Relaxed point defects in Sn3F8 (P21/c)

Each is one defect in a periodic cell, named by the atoms that it adds and removes. Nearby atoms may have rearranged, and its site needn't be the most stable one. Unless it was free, the lattice is the bulk crystal's, which may come from another functional.

One interstitial H atom (F64HSn24, charge +1), loosely relaxed in r2SCAN+rVV10:
89
Lattice="0 -10.556 0 10.0887 -5.278 -0.0044 0.026 0 12.3912" pbc="T T T"
Sn 0.02 -10.544 0.008
Sn 5.132 -10.548 0.032
Sn 0.008 -5.24 0.057
F 3.443 -4.23 0.527
F 8.493 -14.776 0.563
F 3.518 -9.565 0.593
F 9.216 -6.925 0.648
F 4.31 -12.254 0.693
F 8.497 -9.542 0.655
F 4.221 -6.95 0.693
F 9.309 -12.201 0.805
F 0.804 -10.345 1.813
F 5.938 -10.333 1.832
F 5.87 -4.99 1.76
F 0.846 -4.93 1.841
Sn 7.626 -13.12 1.902
Sn 2.653 -2.321 1.98
Sn 2.592 -7.708 2.071
Sn 7.591 -7.624 2.056
F 3.302 -5.872 3.05
F 8.352 -5.847 3.049
F 9.169 -13.862 3.118
F 3.388 -11.133 3.063
F 9.303 -8.376 3.109
F 4.156 -3.252 3.126
F 4.227 -8.486 3.157
F 8.654 -11.295 3.394
Sn 9.985 -15.607 4.139
Sn 4.996 -10.281 4.143
Sn 4.922 -5.044 4.111
Sn 0.322 -4.548 4.156
H 8.755 -11.817 4.317
F 6.656 -13.059 4.375
F 6.793 -7.759 4.398
F 1.662 -7.718 4.385
F 1.643 -2.434 4.466
F 8.992 -12.283 5.45
F 3.356 -9.589 5.537
F 8.575 -9.56 5.52
F 8.31 -4.39 5.522
F 3.293 -4.314 5.502
F 4.143 -12.182 5.625
F 4.066 -6.88 5.649
F 9.195 -6.9 5.63
Sn 7.405 -13.305 6.186
Sn 2.475 -7.917 6.183
Sn 7.61 -7.939 6.196
Sn 2.57 -2.606 6.25
F 6.039 -8.991 6.748
F 0.89 -8.948 6.749
F 5.813 -3.739 6.749
F 6.707 -11.563 6.831
F 1.575 -6.248 6.821
F 0.954 -3.625 6.763
F 6.724 -6.28 6.864
F 1.739 -0.923 6.901
F 8.349 -13.456 7.911
F 3.292 -8.095 7.988
F 8.425 -8.129 7.994
F 3.385 -2.86 8.027
Sn 5.15 -10.767 8.314
Sn 5.068 -5.632 8.264
Sn 0.05 -5.524 8.334
Sn 0.089 -0.238 8.279
F 5.92 -12.601 9.224
F 5.883 -7.394 9.269
F 0.832 -7.315 9.289
F 1.688 -4.683 9.347
F 6.7 -4.724 9.289
F 0.874 -2.026 9.274
F 6.807 -9.98 9.352
F 1.688 -9.945 9.367
Sn 7.515 -13.506 10.247
Sn 2.472 -8.153 10.329
Sn 7.551 -8.153 10.312
Sn 2.48 -2.887 10.333
F 4.332 -10.77 10.633
F 4.221 -5.514 10.589
F 9.292 -5.448 10.616
F 9.293 -10.771 10.662
F 0.834 -3.556 11.729
F 5.907 -3.598 11.689
F 5.979 -8.86 11.758
F 0.865 -8.843 11.772
F 6.663 -6.277 11.833
F 6.739 -11.596 11.884
F 1.624 -6.261 11.903
F 1.65 -0.998 11.861
Sn 5.054 -5.276 12.37

One interstitial H atom (F64HSn24, charge -1), loosely relaxed in r2SCAN+rVV10:
89
Lattice="0 -10.556 0 10.0887 -5.278 -0.0044 0.026 0 12.3912" pbc="T T T"
Sn 5.049 -10.658 0.036
Sn 0.007 -0.009 0.003
Sn 5.036 -5.297 0.095
F 1.661 -3.857 0.331
F 8.528 -14.804 0.565
F 3.44 -9.67 0.592
F 8.617 -9.528 0.563
H 3.697 -4.405 0.595
F 4.174 -12.331 0.7
F 9.269 -12.191 0.651
F 4.295 -7.12 0.699
F 9.262 -6.967 0.671
F 0.852 -10.353 1.786
F 5.871 -10.439 1.829
F 6.003 -5.219 1.899
Sn 7.71 -12.872 2.014
F 0.719 -5.441 1.953
Sn 2.67 -7.717 2.066
Sn 7.687 -7.695 2.115
Sn 2.498 -2.221 2.234
F 3.429 -5.889 3.017
F 9.292 -13.764 3.125
F 8.372 -11.117 3.138
F 9.357 -8.525 3.123
F 8.494 -5.9 3.073
F 4.157 -3.26 3.078
F 3.418 -11.062 3.166
F 4.307 -8.501 3.182
Sn 10.049 -15.529 4.149
Sn 10.076 -10.353 4.126
Sn 5.018 -4.996 4.104
Sn 5.077 -10.261 4.218
F 6.727 -12.968 4.415
F 1.752 -7.701 4.404
F 6.832 -7.675 4.431
F 1.742 -2.367 4.478
F 8.401 -14.871 5.496
F 3.368 -4.29 5.53
F 9.173 -12.193 5.608
F 8.46 -9.569 5.569
F 3.439 -9.549 5.581
F 4.146 -6.854 5.629
F 4.165 -12.164 5.651
F 9.222 -6.862 5.692
Sn 7.572 -13.179 6.191
Sn 2.561 -7.864 6.206
Sn 7.628 -7.892 6.243
Sn 2.579 -2.617 6.274
F 0.979 -8.918 6.74
F 1.76 -11.434 6.827
F 6.026 -8.915 6.76
F 1.65 -6.219 6.837
F 0.981 -3.608 6.822
F 5.991 -3.627 6.773
F 6.765 -11.488 6.881
F 6.768 -6.215 6.878
F 8.442 -13.396 7.956
F 3.381 -8.058 8.001
F 8.426 -8.099 8.046
F 3.441 -2.785 8.037
Sn 0.148 -0.188 8.234
Sn 5.162 -10.851 8.339
Sn 5.119 -5.528 8.348
Sn 0.105 -5.559 8.415
F 0.967 -1.964 9.107
F 0.93 -7.407 9.212
F 5.898 -7.372 9.226
F 1.883 -4.851 9.249
F 5.978 -12.62 9.28
F 1.777 -9.958 9.328
F 6.809 -4.73 9.317
F 6.793 -9.994 9.372
Sn 2.543 -8.167 10.332
Sn 7.59 -13.501 10.356
Sn 7.51 -8.153 10.359
Sn 2.279 -2.983 10.437
F 4.268 -10.878 10.629
F 4.372 -5.598 10.582
F 9.31 -5.522 10.601
F 9.372 -11.175 10.688
F 0.232 -3.678 10.863
F 0.91 -8.909 11.72
F 6.035 -3.659 11.721
F 5.901 -8.969 11.761
F 1.716 -6.344 11.828
F 1.576 -1.104 11.837
F 6.685 -11.645 11.878
F 6.647 -6.324 11.908
Sn 0.181 -5.196 12.377

One interstitial H atom (F64HSn24, atomic moments summing to 0.9 μB), loosely relaxed in r2SCAN+rVV10:
89
Lattice="0 -10.556 0 10.0887 -5.278 -0.0044 0.026 0 12.3912" pbc="T T T"
Sn 5.071 -10.538 0.02
F 8.471 -9.542 0.53
F 8.484 -14.813 0.564
F 3.469 -9.519 0.606
F 9.186 -6.954 0.615
F 3.41 -4.244 0.55
F 4.224 -12.222 0.681
F 9.331 -12.226 0.691
F 4.184 -6.951 0.654
F 0.808 -10.387 1.775
F 5.871 -10.312 1.824
F 5.811 -5.064 1.783
F 0.822 -4.936 1.77
Sn 2.614 -7.698 2.002
Sn 7.524 -7.6 1.979
Sn 2.575 -2.349 2.02
Sn 7.673 -12.917 2.131
F 3.371 -11.154 3.046
F 9.205 -8.358 3.029
F 8.282 -5.831 3.01
F 8.514 -11.119 3.072
F 4.176 -8.526 3.148
F 3.338 -5.917 3.059
F 4.145 -3.251 3.103
F 9.284 -13.818 3.179
Sn 10.081 -10.025 4.011
Sn 9.955 -15.724 4.114
Sn 4.98 -10.327 4.123
Sn 4.961 -5.003 4.082
F 6.699 -13.091 4.262
F 6.719 -7.747 4.357
F 1.684 -2.418 4.394
F 1.56 -7.665 4.629
H 0.355 -7.326 5.049
F 9.612 -12.177 5.449
F 8.356 -9.661 5.452
F 3.297 -9.627 5.493
F 8.479 -4.454 5.542
F 3.322 -4.345 5.492
F 4.11 -12.203 5.626
F 4.15 -6.959 5.637
F 9.15 -7.034 5.556
Sn 7.511 -13.247 6.221
Sn 7.523 -7.982 6.158
Sn 2.515 -2.654 6.187
Sn 2.633 -7.967 6.337
F 5.891 -8.931 6.713
F 0.929 -3.69 6.734
F 6.757 -6.271 6.845
F 5.874 -3.749 6.788
F 6.676 -11.442 6.949
F 0.992 -8.906 6.893
F 1.674 -0.968 6.85
F 1.861 -6.261 7.023
F 8.355 -8.223 7.94
F 3.326 -2.879 7.982
F 8.416 -13.389 8.134
F 3.477 -8.244 8.09
Sn 5.135 -5.507 8.231
Sn 5.1 -10.845 8.281
Sn 0.099 -5.577 8.298
Sn 0.071 -0.231 8.276
F 0.839 -2.038 9.247
F 5.876 -12.615 9.297
F 0.906 -7.325 9.324
F 5.923 -7.31 9.252
F 6.736 -4.683 9.324
F 1.681 -9.969 9.377
F 6.693 -9.959 9.366
F 1.669 -4.664 9.364
Sn 7.538 -13.448 10.305
Sn 7.515 -8.177 10.283
Sn 2.462 -2.867 10.31
Sn 2.504 -8.203 10.381
F 9.304 -10.779 10.573
F 4.211 -5.49 10.585
F 9.279 -5.451 10.572
F 4.22 -10.739 10.652
F 5.905 -8.838 11.746
F 0.828 -3.562 11.7
F 5.86 -3.563 11.716
F 6.688 -11.535 11.85
F 0.872 -8.859 11.771
F 6.637 -6.272 11.846
F 1.595 -1.007 11.814
F 1.644 -6.262 11.877
Sn 10.11 -10.534 12.374
Sn 10.088 -5.273 12.375
Sn 5.036 -5.243 12.363

One interstitial Mg atom (F64MgSn24, charge +2), loosely relaxed in r2SCAN+rVV10:
89
Lattice="0 -10.556 0 10.0887 -5.278 -0.0044 0.026 0 12.3912" pbc="T T T"
F 8.325 -14.774 0.515
F 3.492 -9.556 0.519
F 3.514 -4.346 0.523
F 4.093 -12.041 0.635
F 8.514 -9.553 0.557
F 9.272 -6.929 0.712
F 9.309 -12.226 0.756
F 4.296 -6.938 0.756
Mg 2.524 -11.029 1.277
F 0.802 -10.192 1.648
F 5.855 -10.272 1.741
F 0.909 -5.04 1.726
F 5.909 -5.027 1.788
Sn 7.589 -12.893 2.099
Sn 7.621 -7.701 2.118
Sn 2.568 -7.433 2.124
Sn 2.545 -3.363 2.236
F 3.191 -5.42 3.016
F 8.323 -11.124 3.137
F 3.158 -10.926 3.055
F 8.379 -5.878 3.076
F 9.187 -13.804 3.152
F 9.242 -8.542 3.17
F 4.157 -8.35 3.155
F 4.389 -3.2 3.227
Sn 4.878 -10.236 4.111
Sn 9.958 -15.587 4.184
Sn 9.917 -10.351 4.257
Sn 5.144 -4.968 4.291
F 6.744 -13.09 4.375
F 6.739 -7.745 4.388
F 1.729 -7.571 4.356
F 1.739 -2.644 4.371
F 3.337 -9.543 5.53
F 8.398 -14.898 5.573
F 9.142 -12.183 5.62
F 4.084 -12.138 5.576
F 8.378 -9.615 5.606
F 4.119 -6.859 5.579
F 9.144 -6.904 5.598
F 3.466 -4.315 5.587
Sn 7.543 -13.19 6.191
Sn 7.543 -7.893 6.194
Sn 2.515 -7.844 6.171
Sn 2.546 -2.642 6.193
F 0.923 -8.883 6.682
F 5.93 -3.672 6.657
F 6.691 -11.5 6.791
F 5.953 -8.912 6.753
F 1.667 -6.163 6.808
F 6.69 -6.207 6.811
F 0.949 -3.629 6.782
F 1.678 -0.939 6.758
F 8.364 -13.384 7.977
F 8.405 -8.072 7.973
F 3.334 -8.032 7.971
F 3.361 -2.799 7.998
Sn 5.119 -10.765 8.231
Sn 0.066 -5.503 8.245
Sn 0.106 -0.251 8.188
Sn 5.085 -5.589 8.309
F 5.905 -12.576 9.208
F 0.84 -7.314 9.185
F 5.965 -7.339 9.222
F 0.899 -2.027 9.236
F 1.709 -9.964 9.271
F 6.763 -9.971 9.307
F 1.728 -4.71 9.312
F 6.716 -4.686 9.29
Sn 7.51 -13.457 10.243
Sn 7.616 -8.183 10.237
Sn 2.516 -2.94 10.233
Sn 2.438 -8.155 10.26
F 9.203 -5.595 10.501
F 9.275 -10.792 10.551
F 4.296 -10.744 10.578
F 4.31 -5.61 10.633
F 0.713 -8.892 11.6
F 5.939 -8.788 11.675
F 0.891 -3.616 11.724
F 5.851 -3.582 11.665
F 6.782 -11.597 11.816
F 1.603 -6.322 11.814
F 6.824 -6.286 11.807
F 1.565 -0.915 12.014
Sn 10.094 -10.579 12.332
Sn 5.231 -10.516 12.293
Sn 9.893 -5.232 12.294
Sn 5.211 -5.326 12.371

One interstitial Mg atom (F64MgSn24), loosely relaxed in r2SCAN+rVV10:
89
Lattice="0 -10.556 0 10.0887 -5.278 -0.0044 0.026 0 12.3912" pbc="T T T"
Sn 10.083 -10.59 0.011
F 3.303 -9.407 0.07
Sn 5.157 -5.283 0.07
F 8.545 -14.823 0.6
F 8.565 -9.53 0.642
F 3.535 -4.287 0.671
F 4.285 -6.923 0.79
F 9.415 -6.894 0.76
F 9.506 -12.302 0.879
F 3.311 -12.161 0.937
F 1.154 -10.252 1.59
Mg 3.185 -10.364 1.671
F 5.218 -10.592 1.814
F 0.846 -5.077 1.82
F 5.969 -5.057 1.861
Sn 7.681 -12.92 2.02
Sn 2.408 -7.266 2.029
Sn 7.697 -7.646 2.067
Sn 2.463 -2.979 2.289
F 3.646 -8.838 2.86
F 8.356 -11.095 3.087
F 8.464 -5.857 3.054
F 3.42 -5.704 3.112
F 9.289 -13.804 3.154
F 9.261 -8.497 3.184
F 4.364 -3.207 3.214
F 3.142 -11.323 3.361
Sn 10.029 -15.571 4.194
Sn 4.953 -10.544 4.21
Sn 9.965 -10.311 4.223
Sn 5.114 -4.993 4.251
F 6.733 -12.956 4.444
F 6.756 -7.652 4.367
F 1.711 -7.568 4.353
F 1.625 -2.531 4.605
F 8.393 -14.897 5.5
F 3.361 -9.605 5.466
F 4.154 -6.931 5.501
F 9.218 -12.213 5.581
F 8.387 -9.554 5.551
F 9.167 -6.844 5.594
F 3.452 -4.325 5.609
F 4.157 -12.229 5.655
Sn 2.552 -7.901 6.126
Sn 7.616 -13.189 6.203
Sn 7.56 -7.841 6.172
Sn 2.568 -2.674 6.32
F 0.944 -8.936 6.603
F 5.97 -8.876 6.706
F 6.911 -11.457 6.828
F 1.765 -6.221 6.842
F 6.679 -6.177 6.827
F 6.003 -3.599 6.793
F 0.987 -3.683 6.91
F 1.774 -0.953 6.931
F 3.426 -8.193 7.871
F 8.416 -7.991 7.939
F 8.46 -13.445 7.965
Sn 5.155 -10.706 8.134
F 3.441 -2.879 8.075
Sn 0.133 -5.586 8.297
Sn 0.083 -0.28 8.29
Sn 5.089 -5.54 8.358
F 6.832 -9.894 9.18
F 0.892 -7.334 9.171
F 0.864 -2.083 9.236
F 1.677 -9.95 9.311
F 5.94 -7.289 9.308
F 1.715 -4.692 9.411
F 6.659 -4.611 9.362
F 6.002 -12.385 9.498
F 4.249 -9.959 9.981
Sn 2.634 -8.235 10.316
Sn 7.569 -8.201 10.334
Sn 7.642 -13.427 10.361
Sn 2.457 -2.886 10.373
F 9.338 -10.81 10.607
F 9.203 -5.513 10.573
F 4.325 -5.453 10.69
F 0.756 -8.804 11.596
F 1.553 -0.957 11.57
F 6.16 -9.04 11.723
F 0.877 -3.592 11.808
F 5.98 -3.567 11.836
Sn 5.244 -10.974 11.863
F 6.757 -6.318 11.898
F 1.692 -6.216 11.93
F 7.325 -11.796 12.052
Sn 0.046 -10.508 12.307

One interstitial Mg atom (F64MgSn24, charge +1, atomic moments summing to 0.8 μB), loosely relaxed in r2SCAN+rVV10:
89
Lattice="0 -10.556 0 10.0887 -5.278 -0.0044 0.026 0 12.3912" pbc="T T T"
F 3.477 -9.506 0.074
Sn 5.158 -5.311 0.062
F 8.601 -14.827 0.632
F 8.561 -9.508 0.616
F 3.544 -4.286 0.656
F 9.376 -12.249 0.763
F 4.237 -6.928 0.787
F 9.434 -6.899 0.77
F 3.518 -12.084 0.875
F 5.318 -10.467 1.65
F 1.219 -10.284 1.599
Mg 3.21 -10.328 1.751
F 0.87 -5.088 1.797
F 5.954 -5.099 1.863
Sn 7.691 -12.949 2.087
Sn 7.691 -7.663 2.055
Sn 2.379 -7.255 2.075
Sn 2.516 -2.94 2.202
F 3.68 -8.823 2.908
F 8.375 -11.124 3.099
F 8.435 -5.861 3.072
F 3.372 -5.705 3.129
F 9.31 -13.807 3.162
F 9.264 -8.505 3.178
F 4.359 -3.243 3.195
F 3.249 -11.336 3.366
Sn 10.019 -15.622 4.203
Sn 9.964 -10.301 4.23
Sn 5.118 -5.012 4.244
F 6.779 -13.004 4.431
Sn 4.955 -10.489 4.37
F 6.745 -7.682 4.357
F 1.708 -7.585 4.365
F 1.677 -2.566 4.53
F 8.439 -14.905 5.543
F 3.34 -9.609 5.522
F 8.373 -9.576 5.545
F 4.14 -6.947 5.521
F 9.223 -12.196 5.618
F 9.156 -6.874 5.594
F 3.481 -4.314 5.63
F 4.166 -12.197 5.669
Sn 7.633 -13.2 6.218
Sn 2.523 -7.882 6.159
Sn 7.541 -7.863 6.168
Sn 2.557 -2.668 6.286
F 0.926 -8.916 6.647
F 5.947 -8.907 6.669
F 6.849 -11.479 6.803
F 6.684 -6.194 6.826
F 6.016 -3.614 6.787
F 1.748 -6.194 6.862
F 0.97 -3.669 6.872
F 1.729 -0.952 6.855
F 3.389 -8.158 7.914
F 8.386 -8.051 7.942
F 8.441 -13.402 8.007
F 3.417 -2.827 8.057
Sn 5.144 -10.777 8.184
Sn 0.103 -5.514 8.287
Sn 0.08 -0.267 8.28
Sn 5.111 -5.53 8.353
F 6.789 -9.923 9.22
F 0.864 -7.296 9.205
F 0.878 -2.057 9.231
F 1.676 -9.92 9.283
F 5.934 -7.306 9.276
F 5.945 -12.46 9.438
F 1.71 -4.668 9.39
F 6.699 -4.635 9.368
F 4.226 -10.299 10.131
Sn 2.541 -8.162 10.259
Sn 7.572 -8.19 10.283
Sn 2.478 -2.866 10.343
Sn 7.603 -13.434 10.352
F 9.315 -10.758 10.593
F 9.247 -5.488 10.579
F 4.327 -5.482 10.682
F 1.604 -0.973 11.613
F 6.088 -9.003 11.705
F 0.845 -8.818 11.655
F 0.909 -3.574 11.803
F 5.975 -3.582 11.843
F 7.08 -11.651 11.94
F 6.759 -6.338 11.89
F 1.67 -6.235 11.877
Sn 5.184 -10.805 11.972
Sn 0.083 -10.525 12.32
Sn 0.031 -5.278 12.384

One interstitial S atom (F64SSn24, charge -2), loosely relaxed in r2SCAN+rVV10:
89
Lattice="0 -10.556 0 10.0887 -5.278 -0.0044 0.026 0 12.3912" pbc="T T T"
Sn 0.026 -10.472 0.031
Sn 4.966 -5.294 0.03
F 8.409 -9.454 0.252
F 8.535 -14.69 0.52
F 3.501 -9.656 0.549
F 4.131 -7.022 0.54
F 4.311 -12.325 0.629
F 3.385 -4.294 0.604
F 9.233 -6.869 0.676
S 10.067 -11.867 1.645
F 5.966 -10.372 1.743
F 0.762 -10.214 1.848
F 5.813 -5.139 1.824
Sn 7.606 -7.696 2.026
Sn 2.745 -7.932 2.128
Sn 2.469 -2.412 2.09
Sn 7.633 -12.746 2.2
F 1.575 -4.279 2.611
F 9.207 -8.616 3.009
F 3.499 -6.064 3.034
F 3.496 -11.084 3.134
F 8.385 -5.954 3.092
F 4.134 -3.277 3.128
F 4.505 -8.547 3.169
F 9.005 -13.887 3.398
F 7.982 -11.066 3.5
Sn 0.022 -5.119 3.947
Sn 4.975 -5.019 4.088
Sn 9.953 -15.636 4.214
Sn 5.114 -10.369 4.184
F 1.704 -7.795 4.363
F 6.83 -7.814 4.38
F 6.646 -13.144 4.516
F 1.736 -2.263 4.475
F 3.402 -9.617 5.511
F 3.345 -4.291 5.531
F 4.124 -6.93 5.597
F 9.173 -6.931 5.634
F 9.179 -12.346 5.75
F 4.201 -12.181 5.71
F 8.361 -4.466 5.696
F 8.495 -9.633 5.759
Sn 7.585 -7.968 6.209
Sn 2.531 -7.949 6.161
Sn 2.573 -2.595 6.233
Sn 7.552 -13.283 6.272
F 0.944 -8.967 6.731
F 1.727 -6.214 6.713
F 5.975 -8.965 6.764
F 6.655 -6.301 6.793
F 0.963 -3.578 6.802
F 6.768 -11.567 6.924
F 5.945 -3.703 6.872
F 1.759 -0.913 6.944
F 3.353 -8.146 7.945
F 8.378 -8.023 8.039
F 3.4 -2.786 8.027
F 8.38 -13.518 8.067
Sn 0.105 -5.449 8.119
Sn 5.038 -5.639 8.223
Sn 5.155 -10.841 8.326
Sn 0.098 -0.241 8.32
F 0.955 -7.271 9.082
F 5.734 -7.451 9.197
F 1.81 -4.644 9.151
F 5.91 -12.635 9.266
F 6.804 -9.98 9.349
F 6.687 -4.94 9.263
F 0.879 -2.026 9.321
F 1.664 -9.898 9.366
F 9.516 -9.763 10.218
Sn 7.494 -13.64 10.348
Sn 7.479 -8.103 10.299
Sn 2.476 -8.034 10.305
Sn 2.466 -2.952 10.372
F 4.274 -10.86 10.578
F 4.241 -5.482 10.583
F 9.334 -5.418 10.614
F 9.183 -12.112 11.043
F 1.671 -6.109 11.433
F 5.856 -8.919 11.687
F 6.735 -11.615 11.78
F 0.962 -8.804 11.793
F 5.795 -3.604 11.783
F 1.603 -0.962 11.824
F 6.616 -6.266 11.889
Sn 9.996 -10.578 12.028
F 1.009 -3.595 12.012
Sn 5.129 -10.649 12.367

One interstitial S atom (F64SSn24), loosely relaxed in r2SCAN+rVV10:
89
Lattice="0 -10.556 0 10.0887 -5.278 -0.0044 0.026 0 12.3912" pbc="T T T"
Sn 5.104 -5.19 0.035
Sn 4.951 -10.452 0.059
Sn 0.146 -5.399 0.096
F 8.701 -12.106 0.364
F 8.456 -14.79 0.52
F 8.635 -9.547 0.572
F 3.48 -4.233 0.592
F 4.091 -12.125 0.672
F 9.208 -6.977 0.668
F 3.423 -9.337 0.844
F 4.226 -6.901 0.751
S 0.752 -7.409 1.678
F 0.922 -4.499 1.745
F 0.764 -10.427 1.781
F 5.858 -10.383 1.814
F 5.872 -5.008 1.853
Sn 7.437 -12.943 1.971
Sn 7.662 -7.843 2.053
Sn 2.487 -2.349 2.11
Sn 2.971 -7.631 2.233
F 8.344 -11.202 2.996
F 8.344 -6.038 3.089
F 3.48 -5.868 3.107
F 8.799 -13.984 3.209
F 3.37 -11.066 3.167
F 4.47 -8.463 3.15
F 4.161 -3.214 3.164
F 9.205 -8.592 3.253
Sn 10.035 -10.448 4.032
Sn 9.887 -15.627 4.123
Sn 5.088 -4.88 4.215
Sn 5.058 -10.524 4.269
F 2.078 -7.93 4.253
F 1.692 -2.46 4.401
F 6.585 -13.001 4.466
F 6.763 -7.819 4.478
F 9.12 -12.261 5.521
F 3.379 -4.315 5.534
F 4.11 -12.202 5.604
F 8.477 -9.678 5.626
F 4.19 -6.867 5.644
F 8.338 -4.387 5.627
F 3.573 -9.611 5.673
F 9.194 -6.914 5.676
Sn 7.541 -13.209 6.2
Sn 7.632 -7.983 6.24
Sn 2.627 -7.923 6.204
Sn 2.496 -2.65 6.208
F 1.005 -8.94 6.61
F 1.651 -6.266 6.692
F 6.66 -11.53 6.842
F 0.916 -3.673 6.756
F 5.961 -3.69 6.779
F 1.677 -0.944 6.814
F 6.037 -8.976 6.874
F 6.779 -6.296 6.908
F 8.388 -13.325 7.983
F 3.404 -8.051 8.021
F 3.377 -2.794 7.964
F 8.441 -8.14 8.055
Sn 5.105 -10.748 8.307
Sn 0.091 -5.523 8.317
Sn 5.188 -5.546 8.325
Sn 0.093 -0.255 8.286
F 0.908 -7.357 9.132
F 1.755 -9.961 9.229
F 1.799 -4.683 9.202
F 0.878 -2.052 9.221
F 5.839 -12.567 9.257
F 5.982 -7.307 9.346
F 6.747 -9.975 9.387
F 6.755 -4.615 9.375
Sn 7.51 -13.305 10.318
Sn 2.464 -8.147 10.311
Sn 2.455 -2.93 10.341
Sn 7.584 -8.218 10.381
F 9.433 -10.79 10.617
F 9.247 -5.618 10.582
F 4.323 -5.462 10.648
F 4.057 -10.534 10.71
F 0.734 -8.93 11.508
F 1.762 -6.169 11.538
F 0.864 -3.65 11.633
F 6.467 -11.487 11.706
F 5.865 -8.785 11.838
F 5.947 -3.499 11.79
F 1.587 -1.006 11.837
F 6.686 -6.262 11.919
Sn 10.056 -5.291 12.368

One interstitial S atom (F64SSn24, charge +2), loosely relaxed in r2SCAN+rVV10:
89
Lattice="0 -10.556 0 10.0887 -5.278 -0.0044 0.026 0 12.3912" pbc="T T T"
Sn 4.962 -10.504 0.02
Sn 5.034 -5.232 0.029
Sn 0.006 -0.067 0.019
F 8.77 -12.006 0.386
F 8.307 -9.412 0.413
F 8.59 -14.786 0.595
F 3.43 -4.256 0.605
F 4.109 -12.181 0.651
F 4.082 -6.951 0.709
F 9.183 -6.998 0.667
F 3.471 -9.436 0.893
S 0.733 -7.722 1.665
F 0.603 -4.707 1.712
Sn 7.247 -12.629 1.847
F 0.879 -10.626 1.817
F 5.957 -10.623 1.773
F 5.834 -5.115 1.838
Sn 7.576 -7.563 2.115
Sn 2.545 -2.378 2.086
Sn 3.055 -7.771 2.297
F 8.353 -11.151 2.945
F 10.056 -13.592 3.017
F 4.609 -8.55 3.15
F 3.459 -5.958 3.073
F 8.444 -5.817 3.086
F 4.242 -3.21 3.126
F 3.4 -11.132 3.168
F 9.175 -8.429 3.214
Sn 9.966 -10.267 4.053
F 2.174 -7.984 4.235
Sn 5.09 -4.909 4.206
F 6.733 -12.966 4.338
Sn 0.017 -0.106 4.317
Sn 5.051 -10.605 4.384
F 1.646 -2.424 4.422
F 6.777 -7.57 4.482
F 8.465 -14.853 5.384
F 9.146 -12.171 5.523
F 8.369 -9.598 5.508
F 3.32 -4.347 5.457
F 4.117 -12.272 5.612
F 3.544 -9.682 5.695
F 4.219 -6.912 5.679
F 9.195 -6.915 5.697
Sn 7.594 -13.211 6.133
Sn 2.65 -7.962 6.223
Sn 2.481 -2.701 6.209
Sn 7.556 -7.934 6.251
F 0.998 -8.955 6.55
F 5.999 -3.709 6.613
F 1.699 -6.29 6.7
F 0.885 -3.722 6.723
F 6.677 -11.56 6.803
F 5.971 -8.969 6.791
F 1.657 -0.994 6.8
F 6.8 -6.233 6.964
F 8.382 -13.44 7.93
F 8.408 -8.178 8.018
F 3.359 -2.886 7.96
F 3.388 -8.102 8.052
Sn 0.092 -5.553 8.214
Sn 5.111 -10.817 8.316
Sn 5.117 -5.548 8.306
Sn 0.077 -0.279 8.356
F 1.797 -9.979 9.208
F 0.871 -7.359 9.178
F 0.898 -2.07 9.197
F 5.869 -12.628 9.254
F 5.836 -7.33 9.297
F 1.724 -4.722 9.282
F 6.673 -9.968 9.418
F 6.73 -4.695 9.376
Sn 7.533 -13.446 10.263
Sn 2.457 -8.201 10.265
Sn 2.505 -2.925 10.277
Sn 7.481 -8.146 10.353
F 9.303 -10.671 10.474
F 9.287 -5.649 10.61
F 4.221 -5.464 10.649
F 4.078 -10.597 10.672
F 0.789 -9.003 11.495
F 0.841 -3.553 11.617
F 6.5 -11.586 11.78
F 5.964 -3.572 11.815
F 1.646 -1.039 11.82
F 5.81 -8.805 11.865
F 6.606 -6.316 11.891
F 1.402 -6.384 12.073
Sn 9.961 -10.414 12.327
